Relaxed structures from a DFT study of an ordered monolayer of the phosphonic acid C10H6F17O3P (R-PO(OH)2 → RPO3H* + ½ H2, R = 1H,1H,2H,2H-perfluorodecyl) on bare Cu(100)

They can include metastable forms, forms that only their symmetry keeps from distorting, and reference structures, such as a clean host or a free molecule. Many lattices were held, and may come from another functional. Learned potentials proposed many of the starting structures, and made any amorphous part.

A slab (10 C, 20 Cu, 17 F, 5 H, 3 O and 1 P atoms), relaxed in rev-vdW-DF2 with the first 10 atoms held:
56
Lattice="-5.035 2.5175 0 -2.5175 -5.035 0 0 0 42" pbc="T T F"
Cu -3.776 -3.776 1
Cu -6.294 -1.259 1
Cu -3.776 -1.259 1
Cu -1.259 -1.259 1
Cu -3.776 1.259 1
Cu -5.035 -2.518 2.78
Cu -2.518 -2.518 2.78
Cu -5.035 0 2.78
Cu -2.518 0 2.78
Cu 0 0 2.78
Cu -3.752 -3.764 4.637
Cu -6.293 -1.258 4.619
Cu -3.794 -1.274 4.638
Cu -1.246 -1.262 4.61
Cu -3.791 1.265 4.607
Cu -2.513 -0.001 6.339
Cu -2.547 -5.018 6.44
Cu -5.016 -2.57 6.435
Cu -4.997 0.004 6.41
Cu -2.537 -2.474 6.458
O -6.247 -2.541 8.211
O -1.236 -2.465 8.173
P -6.072 -1.231 8.994
H -3.72 -0.959 8.951
C -4.436 -1.183 9.761
H -4.21 -2.195 10.125
H -2.817 -4.338 10.164
O -2.045 -3.74 10.243
H -4.419 0.869 10.49
F -1.969 -0.193 10.635
C -4.329 -0.154 10.892
H -5.126 -0.302 11.635
C -2.995 -0.267 11.595
F -5.333 -2.98 12.022
F -2.837 -1.48 12.223
C -2.632 0.84 12.637
F -3.826 -4.327 12.948
F -4.783 0.757 13.663
C -3.451 0.844 13.972
F -6.27 -1.831 14.183
F -3.093 -0.251 14.701
C -5.743 -2.903 14.845
F -4.399 -2.722 14.988
F -5.184 1.697 16.139
C -6.391 -2.973 16.276
F -2.027 -3.197 16.401
F -3.215 1.111 16.998
C -6.334 -1.619 17.072
F -5.03 -1.214 17.131
F -3.16 -4.619 18.485
C -6.892 -1.697 18.533
F -2.559 -1.914 18.714
C -1.822 -2.866 19.327
F -6.166 -2.601 19.251
F -5.587 0.093 19.465
F -2.34 -3.087 20.556

A slab (10 C, 20 Cu, 17 F, 5 H, 3 O and 1 P atoms), relaxed in rev-vdW-DF2 with the first 10 atoms held:
56
Lattice="-5.035 2.5175 0 -2.5175 -5.035 0 0 0 42" pbc="T T F"
Cu -3.776 -3.776 1
Cu -6.294 -1.259 1
Cu -3.776 -1.259 1
Cu -1.259 -1.259 1
Cu -3.776 1.259 1
Cu -5.035 -2.518 2.78
Cu -2.518 -2.518 2.78
Cu -5.035 0 2.78
Cu -2.518 0 2.78
Cu 0 0 2.78
Cu -3.76 -3.777 4.589
Cu -3.78 -1.263 4.622
Cu -6.285 -1.241 4.624
Cu -3.811 1.264 4.624
Cu -1.244 -1.281 4.651
Cu -5.044 -2.555 6.343
Cu -2.507 0.01 6.338
Cu -2.542 -2.456 6.439
Cu -0.018 -0.003 6.431
Cu -4.972 -0.011 6.536
O -2.476 -3.716 8.096
O -5.156 -0.213 8.627
P -6.291 -1.141 9.043
H -3.833 1.67 9.052
O -5.695 -2.637 9.175
H -2.768 -1.311 10.102
C -1.873 -3.24 10.685
H -2.808 -3.811 10.812
C -2.128 -1.741 10.892
H -1.173 -1.194 10.903
H -6.186 -1.094 11.425
F -3.441 0.717 11.842
F -4.162 -1.928 12.107
C -2.835 -1.544 12.226
C -2.806 -0.081 12.766
F -1.492 0.296 12.837
F -2.271 -2.348 13.188
F -6.476 -2.58 13.875
F -4.793 -0.178 14.055
C -3.469 0.14 14.172
C -3.362 1.596 14.752
F -4.559 -3.122 14.868
F -2.881 -0.705 15.063
F -2.008 -3.46 15.931
F -5.362 1.469 16.05
C -4.035 1.77 16.166
C -6.435 -1.823 16.776
F -5.113 -1.5 16.886
F -3.45 0.896 17.034
F -2.538 -1.832 18.038
F -3.375 -4.488 18.119
C -7.082 -1.667 18.196
C -1.944 -2.755 18.822
F -5.688 0.11 19.02
F -6.473 -2.523 19.066
F -2.573 -2.773 20.019

A slab (10 C, 20 Cu, 17 F, 5 H, 3 O and 1 P atoms), relaxed in rev-vdW-DF2 with the first 10 atoms held:
56
Lattice="-5.035 2.5175 0 -2.5175 -5.035 0 0 0 42" pbc="T T F"
Cu -3.776 -3.776 1
Cu -6.294 -1.259 1
Cu -3.776 -1.259 1
Cu -1.259 -1.259 1
Cu -3.776 1.259 1
Cu -5.035 -2.518 2.78
Cu -2.518 -2.518 2.78
Cu -5.035 0 2.78
Cu -2.518 0 2.78
Cu 0 0 2.78
Cu -3.774 -3.762 4.61
Cu -6.293 -1.26 4.619
Cu -3.782 -1.275 4.607
Cu -1.243 -1.277 4.636
Cu -3.788 1.282 4.636
Cu -2.514 0.002 6.338
Cu -5.051 -2.55 6.442
Cu -2.518 -2.482 6.411
Cu -4.98 0.015 6.434
Cu -0.045 -0.023 6.457
O -2.568 -3.761 8.174
O -5.009 -1.243 8.211
H -1.511 -1.231 8.977
P -6.318 -1.069 8.996
C -1.316 -1.961 9.784
H -5.732 -2.855 10.162
O -6.341 -2.09 10.233
H -5.343 0.761 10.17
H -3.38 -1.946 10.472
F -2.374 0.502 10.585
C -2.367 -1.846 10.893
C -2.273 -0.498 11.57
H -2.231 -2.631 11.653
F -4.592 -0.475 12.073
F -1.057 -0.305 12.182
C -3.376 -0.137 12.618
F -3.354 1.213 12.812
F -2.917 -2.143 13.848
C -3.245 -0.822 14.024
F -5.492 -1.558 14.263
F -2.238 -0.205 14.702
C -4.57 -0.758 14.869
F -5.017 0.534 14.86
F -3.998 -2.514 16.372
C -4.427 -1.216 16.363
F -6.76 -1.763 16.513
F -3.498 -0.43 16.975
C -5.759 -1.13 17.192
F -6.087 0.19 17.336
F -5.69 -3.141 18.467
C -5.668 -1.786 18.615
F -2.997 -4.163 18.991
F -4.502 -1.423 19.224
C -6.838 -1.405 19.579
F -1.738 -2.622 19.936
F -6.741 -2.163 20.694

A slab (10 C, 24 Cu, 17 F, 5 H, 3 O and 1 P atoms), relaxed in rev-vdW-DF2 with the first 12 atoms held:
60
Lattice="-5.035 5.035 0 -2.5175 -5.035 0 0 0 42" pbc="T T F"
Cu -3.776 -1.259 1
Cu -1.259 -1.259 1
Cu -6.294 1.259 1
Cu -3.776 1.259 1
Cu -1.259 1.259 1
Cu -3.776 3.776 1
Cu -2.518 -2.517 2.78
Cu -5.035 0 2.78
Cu -2.518 0 2.78
Cu 0 0 2.78
Cu -5.035 2.518 2.78
Cu -2.518 2.518 2.78
Cu -6.283 -1.263 4.626
Cu -3.785 -1.264 4.632
Cu -1.262 -1.256 4.625
Cu -6.263 1.259 4.617
Cu -3.773 1.257 4.636
Cu -1.292 1.26 4.624
Cu -2.531 -4.995 6.376
Cu -2.501 -2.564 6.381
Cu -5.084 0.01 6.423
Cu -4.996 -2.544 6.461
Cu -2.466 -0.072 6.477
Cu -5.071 2.592 6.453
O -3.831 -0.053 8.118
O -3.732 2.531 8.213
H -6.265 1.229 9.047
P -3.912 1.214 8.984
C -5.496 1.172 9.841
H -2.03 1.636 10.058
O -2.857 1.121 10.177
H -5.577 0.178 10.307
H -5.551 3.287 10.422
F -2.977 -2.46 10.458
C -5.682 2.29 10.874
C -2.045 -2.822 11.446
H -4.958 2.188 11.7
F -2.341 -4.114 11.817
F -4.451 -0.885 12.332
F -1.879 -0.651 12.375
C -2.316 -1.905 12.672
F -4.431 -3.012 12.958
C -3.817 -1.807 13.127
F -1.572 -2.384 13.718
F -3.824 3.321 14.325
F -5.595 0.37 14.506
C -3.991 -1.379 14.623
F -3.127 -0.355 14.891
C -5.445 -0.906 14.966
F -3.686 -2.448 15.415
F -0.425 -0.198 15.955
C -5.769 -0.931 16.502
C -6.985 -0.02 16.879
F -6.576 1.279 16.856
F -3.527 2.818 16.87
F -4.674 -0.498 17.194
F -5.728 3.556 18.315
C -5.084 4.741 18.288
F -0.938 0.685 18.568
F -6.637 -0.293 19.235

A slab (10 C, 24 Cu, 17 F, 5 H, 3 O and 1 P atoms), relaxed in rev-vdW-DF2 with the first 12 atoms held:
60
Lattice="5.035 0 0 0 7.5525 0 0 0 42" pbc="T T F"
Cu 1.259 1.259 1
Cu 3.776 1.259 1
Cu 1.259 3.776 1
Cu 3.776 3.776 1
Cu 1.259 6.294 1
Cu 3.776 6.294 1
Cu 0 0 2.78
Cu 2.518 0 2.78
Cu 0 2.518 2.78
Cu 2.518 2.518 2.78
Cu 0 5.035 2.78
Cu 2.518 5.035 2.78
Cu 3.789 1.234 4.645
Cu 1.276 1.255 4.609
Cu 1.23 3.786 4.627
Cu 3.773 3.79 4.617
Cu 1.252 6.291 4.637
Cu 3.783 6.296 4.662
Cu 0.049 0.06 6.441
Cu 2.523 2.513 6.387
Cu 5.032 2.537 6.392
Cu 2.464 4.979 6.379
Cu 4.963 5.028 6.529
Cu 2.596 7.541 6.472
O 1.564 7.457 8.218
O 4.921 5.525 8.568
H 3.283 5.416 9.02
O 2.314 5.143 9.1
P 1.154 6.237 9.063
H 4.335 0.692 10.12
H 0.903 1.422 10.343
C 0.209 0.667 10.745
C 0.876 6.832 10.746
H 0.263 6.082 11.273
H 1.847 6.879 11.264
F 3.357 2.769 11.517
F 0.438 3.324 11.904
C 4.854 1.046 12.161
C 4.432 2.54 12.338
F 3.79 0.258 12.578
F 0.865 0.795 13.018
F 2.836 4.907 13.13
C 4.059 2.964 13.806
F 4.952 5.175 13.751
C 3.795 4.501 14.018
F 2.937 2.277 14.167
F 0.048 2.608 14.631
F 2.177 6.866 14.876
C 3.325 4.87 15.479
F 4.308 7.054 15.486
F 2.133 4.25 15.714
C 3.132 6.408 15.737
F 4.252 4.4 16.363
F 1.464 1.225 16.649
F 3.573 1.464 17.224
C 2.69 6.775 17.197
C 2.446 0.75 17.443
F 1.525 6.13 17.495
F 3.655 6.376 18.074
F 2.076 0.913 18.734

A slab (10 C, 24 Cu, 17 F, 5 H, 3 O and 1 P atoms), relaxed in rev-vdW-DF2 with the first 12 atoms held:
60
Lattice="2.5175 7.5525 0 -5.035 0 0 0 0 42" pbc="T T F"
Cu -3.776 1.259 1
Cu -1.259 1.259 1
Cu -1.259 3.776 1
Cu 1.259 3.776 1
Cu -1.259 6.294 1
Cu 1.259 6.294 1
Cu -2.518 0 2.78
Cu 0 0 2.78
Cu -2.518 2.518 2.78
Cu 0 2.518 2.78
Cu -2.517 5.035 2.78
Cu 0 5.035 2.78
Cu -3.778 3.767 4.618
Cu -1.237 3.755 4.637
Cu -1.257 6.311 4.625
Cu 1.243 6.31 4.632
Cu -3.785 1.257 4.652
Cu -1.253 1.259 4.665
Cu -2.496 2.551 6.396
Cu -2.51 5.018 6.381
Cu 0.001 5.052 6.392
Cu 2.491 7.494 6.419
Cu -2.541 0.002 6.499
Cu 0.008 2.543 6.523
O 0.677 2.429 8.444
O -2.651 0.458 8.541
O -0.064 0.002 8.801
H -1.031 0.304 8.844
P -3.947 1.099 9.061
C -3.754 1.359 10.847
H -3.18 2.299 10.913
F -1.812 5.921 11.037
H 0.343 7.401 11.055
H 0.294 1.579 11.287
C -3.006 0.274 11.64
C -1.366 6.676 12.098
F 0.422 5.15 12.42
H -2.575 0.729 12.545
F -2.048 3.833 12.749
F -2.492 7.165 12.746
C -0.626 5.725 13.094
C -1.47 4.575 13.745
F 0.129 2.814 13.821
F -0.129 6.503 14.107
F -2.448 5.139 14.505
C -0.637 3.588 14.65
F -2.442 2.029 14.77
F -0.154 0.683 15.381
F 0.176 4.31 15.47
C -1.506 2.642 15.559
C -0.689 1.527 16.309
F -2.138 3.407 16.491
F -2.58 0.108 16.659
F 0.319 2.132 17.007
F -2.766 6.184 17.105
C -1.525 0.669 17.32
C 1.774 7.052 18.012
F -1.995 1.473 18.315
F 0.912 6.387 18.816
F -2.248 7.532 18.765

A slab (10 C, 24 Cu, 17 F, 5 H, 3 O and 1 P atoms), relaxed in rev-vdW-DF2 with the first 12 atoms held:
60
Lattice="5.035 0 0 0 7.5525 0 0 0 42" pbc="T T F"
Cu 1.259 1.259 1
Cu 3.776 1.259 1
Cu 1.259 3.776 1
Cu 3.776 3.776 1
Cu 1.259 6.294 1
Cu 3.776 6.294 1
Cu 0 0 2.78
Cu 2.518 0 2.78
Cu 0 2.518 2.78
Cu 2.518 2.518 2.78
Cu 0 5.035 2.78
Cu 2.518 5.035 2.78
Cu 1.24 3.762 4.62
Cu 3.769 3.765 4.624
Cu 1.286 6.315 4.637
Cu 3.781 6.308 4.625
Cu 1.271 1.254 4.662
Cu 3.766 1.253 4.651
Cu 2.479 2.567 6.414
Cu 0.005 5.041 6.39
Cu 2.517 5.039 6.389
Cu 0.047 7.52 6.401
Cu 4.994 2.531 6.462
Cu 2.56 7.517 6.573
O 4.868 2.016 8.452
O 3.112 0.094 8.597
O 2.42 2.558 8.681
H 1.46 2.247 8.768
P 3.566 1.464 9.061
H 4.731 3.549 10.432
C 3.769 1.629 10.853
H 4.62 0.989 11.145
H 3.098 3.689 11.107
C 4.034 3.114 11.167
H 2.875 1.256 11.378
F 0.818 5.266 11.915
C 4.633 3.329 12.538
F 3.744 5.527 12.562
F 0.809 2.655 12.65
C 4.906 4.846 12.819
F 3.808 2.832 13.517
F 1.606 7.161 13.642
F 4.511 7.434 14.201
C 0.356 5.216 14.263
F 1.512 4.529 14.507
C 0.621 6.752 14.497
F 4.437 4.814 15.148
F 2.392 1.454 15.401
F 0.247 1.815 15.849
C 1.049 7.116 15.969
C 1.35 1.09 16.201
F 2.176 6.408 16.273
F 0.047 6.746 16.817
F 3.134 3.349 17.169
F 1.02 3.768 17.607
C 1.716 1.465 17.678
C 2.071 2.974 17.909
F 2.798 0.732 18.073
F 0.661 1.178 18.494
F 2.374 3.137 19.217

A slab (10 C, 28 Cu, 17 F, 5 H, 3 O and 1 P atoms), relaxed in rev-vdW-DF2 with the first 14 atoms held:
64
Lattice="-7.5525 2.5175 0 -2.5175 -5.035 0 0 0 42" pbc="T T F"
Cu -3.776 -3.776 1
Cu -8.811 -1.259 1
Cu -6.294 -1.259 1
Cu -3.776 -1.259 1
Cu -1.259 -1.259 1
Cu -6.294 1.259 1
Cu -3.776 1.259 1
Cu -7.553 -2.517 2.78
Cu -5.035 -2.518 2.78
Cu -2.518 -2.518 2.78
Cu -7.553 0 2.78
Cu -5.035 0 2.78
Cu -2.518 0 2.78
Cu 0 0 2.78
Cu -3.761 -3.767 4.643
Cu -3.753 -1.254 4.646
Cu -1.258 -1.264 4.646
Cu -6.313 -1.246 4.614
Cu -3.764 1.248 4.61
Cu -6.318 1.253 4.645
Cu -8.82 -1.269 4.652
Cu -7.515 -2.58 6.414
Cu -5.067 -2.452 6.401
Cu -5.047 0 6.429
Cu -2.569 -2.501 6.459
Cu -7.523 -0.091 6.49
Cu -2.568 0.09 6.451
Cu -7.483 2.474 6.458
O -1.175 0.041 8.096
O -1.457 -2.517 8.225
P -1.411 -1.192 8.993
H -3.753 -0.929 9.216
H -5.099 -3.756 9.794
C -2.915 -0.869 9.933
H -6.96 1.116 9.92
F -5.136 0.94 10.199
O -7.895 1.273 10.168
C -2.83 0.531 10.564
H -3.046 -1.656 10.692
F -6.126 -1.818 10.981
C -4.144 0.921 11.192
F -8.596 -1.441 11.286
H -2.049 0.566 11.342
C -6.661 -2.715 11.865
F -4.522 0.005 12.142
C -8.071 -2.168 12.318
F -6.388 1.822 12.573
F -1.651 -1.838 12.911
F -5.833 -2.805 12.953
F -2.857 -3.623 13.449
C -8.028 -1.277 13.609
F -6.935 -0.47 13.562
C -1.751 -2.89 13.778
F -4.057 -1.426 14.598
F -7.926 -2.102 14.694
F -2.343 -0.019 14.767
C -1.938 -2.326 15.231
C -2.935 -1.121 15.312
F -8.275 0.605 15.7
F -2.404 -3.331 16.03
F -4.106 0.414 16.683
C -3.391 -0.733 16.756
F -4.171 -1.692 17.297
F -2.32 -0.529 17.556

A slab (10 C, 28 Cu, 17 F, 5 H, 3 O and 1 P atoms), relaxed in rev-vdW-DF2 with the first 14 atoms held:
64
Lattice="-7.5525 2.5175 0 -2.5175 -5.035 0 0 0 42" pbc="T T F"
Cu -3.776 -3.776 1
Cu -8.811 -1.259 1
Cu -6.294 -1.259 1
Cu -3.776 -1.259 1
Cu -1.259 -1.259 1
Cu -6.294 1.259 1
Cu -3.776 1.259 1
Cu -7.553 -2.517 2.78
Cu -5.035 -2.518 2.78
Cu -2.518 -2.518 2.78
Cu -7.553 0 2.78
Cu -5.035 0 2.78
Cu -2.518 0 2.78
Cu 0 0 2.78
Cu -6.282 -3.769 4.639
Cu -6.27 -1.253 4.64
Cu -3.771 -1.264 4.642
Cu -8.832 -1.243 4.621
Cu -6.281 1.253 4.608
Cu -3.782 -3.789 4.652
Cu -1.287 -1.268 4.653
Cu -5.067 -2.51 6.439
Cu -7.573 -2.448 6.409
Cu -7.556 -0.002 6.426
Cu -5.095 0.087 6.445
Cu -7.52 2.452 6.408
Cu -2.469 -2.603 6.516
Cu -2.473 -0.031 6.464
O -3.808 0.037 8.098
O -3.772 -2.532 8.203
H -6.239 -1.369 8.802
P -4.065 -1.221 8.959
O -5.564 -1.23 9.511
H -1.346 -0.274 9.473
H -1.199 -1.962 10.041
C -1.619 -0.972 10.283
C -3.14 -1.055 10.486
F -8.967 -2.467 10.569
H -3.521 -0.129 10.951
H -3.406 -1.892 11.146
F -6.708 0.572 11.515
C -0.992 -0.455 11.566
C -6.994 1.903 11.644
F -3.806 -4.14 11.713
F -6.638 -2.45 12.035
F -1.537 -1.095 12.654
C -8.844 -2.589 12.959
F -9.002 -1.232 12.968
C -7.314 -2.917 13.128
F -4.654 0.761 13.184
F -4.444 -2.022 13.61
F -6.98 1.916 14.032
C -6.671 -2.296 14.426
F -6.81 -0.94 14.374
F -4.956 -3.968 14.556
C -5.144 -2.619 14.623
F -2.294 -1.707 15.238
F -7.351 -2.77 15.51
C -4.55 -2.121 15.986
F -2.723 -3.682 16.101
F -4.767 -0.778 16.108
C -3.013 -2.364 16.169
F -5.175 -2.77 17.01
F -2.658 -1.904 17.391

A slab (10 C, 28 Cu, 17 F, 5 H, 3 O and 1 P atoms), relaxed in rev-vdW-DF2 with the first 14 atoms held:
64
Lattice="-7.5525 2.5175 0 -2.5175 -5.035 0 0 0 42" pbc="T T F"
Cu -3.776 -3.776 1
Cu -8.811 -1.259 1
Cu -6.294 -1.259 1
Cu -3.776 -1.259 1
Cu -1.259 -1.259 1
Cu -6.294 1.259 1
Cu -3.776 1.259 1
Cu -7.553 -2.517 2.78
Cu -5.035 -2.518 2.78
Cu -2.518 -2.518 2.78
Cu -7.553 0 2.78
Cu -5.035 0 2.78
Cu -2.518 0 2.78
Cu 0 0 2.78
Cu -6.293 -3.774 4.59
Cu -3.767 -1.282 4.618
Cu -6.313 -1.238 4.626
Cu -6.312 1.266 4.632
Cu -3.74 -3.776 4.659
Cu -1.258 -1.275 4.656
Cu -8.821 -1.249 4.695
Cu -7.532 -2.555 6.408
Cu -5.085 -2.501 6.408
Cu -4.997 -0.01 6.388
Cu -2.54 0.059 6.364
Cu -10.065 -2.517 6.499
Cu -2.584 -2.5 6.529
Cu -7.494 -0.068 6.501
O -7.571 1.24 8.173
O -2.424 -2.168 8.494
H -4.354 -4.224 8.992
P -1.222 -1.474 9.125
C -1.678 0.118 9.839
H -3.789 -0.359 10.121
F -5.996 -2.726 10.302
H -7.926 -0.646 10.261
H -3.331 -4.537 10.408
O -8.301 0.242 10.43
C -2.932 0.014 10.71
F -5.672 1.253 11.242
C -5.823 -3.678 11.299
H -2.774 -0.686 11.546
F -4.814 -3.206 12.12
C -4.625 1.309 12.13
F -6.969 -1.372 12.48
F -9.529 -1.682 12.559
F -4.629 0.163 12.878
C -7.366 -2.524 13.102
C -8.858 -2.333 13.558
F -6.916 1.481 13.736
F -6.588 -2.723 14.204
F -2.965 -2.357 14.195
F -3.81 -4.303 14.882
C -8.989 -1.523 14.903
F -8.044 -0.54 14.918
C -2.839 -3.365 15.109
F -4.637 -1.052 15.84
F -8.745 -2.384 15.932
C -3.058 -2.748 16.531
F -5.446 -2.92 16.68
C -4.432 -2.029 16.749
F -2.075 -1.826 16.757
F -2.977 -3.73 17.474
F -4.428 -1.476 17.982

A slab (10 C, 28 Cu, 17 F, 5 H, 3 O and 1 P atoms), relaxed in rev-vdW-DF2 with the first 14 atoms held:
64
Lattice="-7.5525 2.5175 0 -2.5175 -5.035 0 0 0 42" pbc="T T F"
Cu -3.776 -3.776 1
Cu -8.811 -1.259 1
Cu -6.294 -1.259 1
Cu -3.776 -1.259 1
Cu -1.259 -1.259 1
Cu -6.294 1.259 1
Cu -3.776 1.259 1
Cu -7.553 -2.517 2.78
Cu -5.035 -2.518 2.78
Cu -2.518 -2.518 2.78
Cu -7.553 0 2.78
Cu -5.035 0 2.78
Cu -2.518 0 2.78
Cu 0 0 2.78
Cu -6.277 -1.276 4.618
Cu -8.822 -1.245 4.618
Cu -3.763 1.245 4.623
Cu -6.306 1.272 4.613
Cu -3.778 -3.773 4.659
Cu -3.763 -1.273 4.675
Cu -1.274 -1.243 4.674
Cu -7.544 -2.521 6.375
Cu -7.519 -0.019 6.398
Cu -5.076 0.015 6.41
Cu -5.062 -2.47 6.488
Cu -2.477 -2.491 6.487
Cu -2.571 -0.016 6.483
Cu -7.511 2.464 6.459
O -2.458 -3.707 8.187
O -5.05 -3.926 8.261
P -3.722 -3.945 9.025
H -0.991 -1.272 9.13
H -8.863 -2.743 9.942
C -0.961 -0.477 9.897
O -3.749 -2.794 10.149
F -6.711 -0.269 10.287
H -4.652 -2.489 10.371
H -1.807 -0.644 10.581
C -7.168 2.048 10.638
F -4.475 0.836 11.239
C -6.852 0.706 11.26
H -9.686 -2.226 11.434
F -7.872 0.285 12.096
C -5.538 0.725 12.106
F -5.604 -1.66 12.34
F -3.076 -1.27 12.604
F -5.561 1.834 12.91
C -5.302 -0.515 13.031
C -3.822 -0.638 13.559
F -3.315 0.612 13.749
F -6.145 -0.419 14.097
F -2.005 -3.022 14.39
F -4.538 -2.5 14.865
C -3.698 -1.427 14.911
F -1.349 -0.965 14.923
C -2.248 -1.955 15.207
F -4.086 -0.6 15.924
F -8.23 -1.846 16.301
F -7.195 0.072 16.618
C -2.037 -2.407 16.693
C -8.266 -0.674 16.971
F -3.077 -3.216 17.059
F -2.024 -1.305 17.495
F -8.196 -0.934 18.296
